Relaxed surfaces of HfRe3N6 (P63/mcm)

Miller indices refer to the conventional cell with roughly a = 4.9 Å, c = 10.8 Å. A slab's termination, or an adsorbate's site, needn't be the most stable one. Unless it was free, the lattice is the bulk crystal's, which may come from another functional.

A (0001) slab with N10Re6 beyond the crystal's formula (Hf4N34Re18), relaxed in PBEsol:
56
Lattice="4.9165 0 0 0 8.5156 0 0 0 28.2113" pbc="T T F"
N 0.829 1.406 7.51
N 3.28 2.877 7.533
N 3.283 8.468 7.531
N 0.823 4.289 7.556
N 0.805 7.058 7.555
Re 4.1 1.421 8.694
Re 1.64 2.823 8.721
Re 4.124 4.231 8.693
Re 1.588 5.686 8.724
Re 4.096 7.095 8.698
Re 1.654 8.506 8.723
N 3.275 5.669 9.908
N 0.815 1.41 9.97
N 3.276 2.832 9.985
N 0.823 4.244 10.009
N 0.814 7.099 10.008
N 3.279 8.514 9.984
Hf 4.911 0.007 11.328
Hf 2.487 4.283 11.298
N 1.616 0.014 12.868
N 4.119 1.409 12.869
N 1.666 2.882 12.868
N 4.079 4.271 12.868
N 1.665 5.664 12.867
N 4.117 7.132 12.869
Re 3.264 0.014 14.106
Re 0.84 1.454 14.106
Re 3.297 2.837 14.106
Re 0.812 4.271 14.106
Re 3.297 5.706 14.106
Re 0.839 7.091 14.106
N 1.616 0.014 15.344
N 4.119 1.409 15.343
N 1.666 2.882 15.343
N 4.079 4.271 15.343
N 1.665 5.664 15.344
N 4.117 7.132 15.342
Hf 4.911 0.007 16.883
Hf 2.487 4.283 16.913
N 0.815 1.41 18.242
N 3.276 2.832 18.227
N 0.823 4.244 18.202
N 0.814 7.099 18.203
N 3.279 8.514 18.227
N 3.275 5.669 18.303
Re 4.1 1.421 19.518
Re 1.64 2.823 19.49
Re 4.124 4.231 19.518
Re 1.588 5.686 19.488
Re 4.096 7.095 19.513
Re 1.654 8.506 19.488
N 0.829 1.406 20.701
N 3.28 2.877 20.679
N 0.823 4.289 20.655
N 0.805 7.058 20.656
N 3.283 8.468 20.68

A (0001) slab with N4Re3 beyond the crystal's formula (Hf2N16Re9), relaxed in PBEsol:
27
Lattice="4.9165 0 0 -2.4583 4.2578 0 0 0 28.2113" pbc="T T F"
N 0.83 1.413 7.562
N -1.629 2.844 7.562
Re 1.635 0 8.725
Re -0.789 1.467 8.72
Re 1.669 2.79 8.72
N 3.297 0 9.903
N 0.836 1.415 10.024
N -1.622 2.843 10.024
Hf 4.875 0 11.324
N 1.576 0 12.871
N 4.078 1.394 12.869
N 1.619 2.864 12.869
Re 3.222 0 14.106
Re 0.796 1.436 14.106
Re 3.255 2.821 14.106
N 1.576 0 15.341
N 4.078 1.394 15.343
N 1.619 2.864 15.343
Hf 4.875 0 16.888
N 0.836 1.415 18.187
N -1.622 2.843 18.187
N 3.297 0 18.309
Re 1.635 0 19.486
Re -0.789 1.467 19.492
Re 1.669 2.79 19.492
N 0.83 1.413 20.649
N -1.629 2.844 20.649

A (0001) slab with N6Re3 beyond the crystal's formula (Hf2N18Re9), relaxed in PBEsol:
29
Lattice="4.9165 0 0 -2.4583 4.2578 0 0 0 28.2113" pbc="T T F"
N 3.284 0 7.517
N 0.816 1.414 7.517
N -1.642 2.844 7.517
Re 1.654 0 8.695
Re -0.827 1.433 8.695
Re 1.631 2.825 8.695
N 3.284 0 9.971
N 0.816 1.414 9.971
N -1.642 2.844 9.971
Hf 0 0 11.307
N 1.61 0 12.868
N -0.805 1.394 12.868
N 1.653 2.864 12.868
Re 3.258 0 14.106
Re 0.829 1.436 14.106
Re -1.629 2.821 14.106
N 1.61 0 15.344
N -0.805 1.394 15.344
N 1.653 2.864 15.344
Hf 0 0 16.904
N 3.284 0 18.241
N 0.816 1.414 18.241
N -1.642 2.844 18.241
Re 1.654 0 19.516
Re -0.827 1.433 19.516
Re 1.631 2.825 19.516
N 3.284 0 20.695
N 0.816 1.414 20.695
N -1.642 2.844 20.695
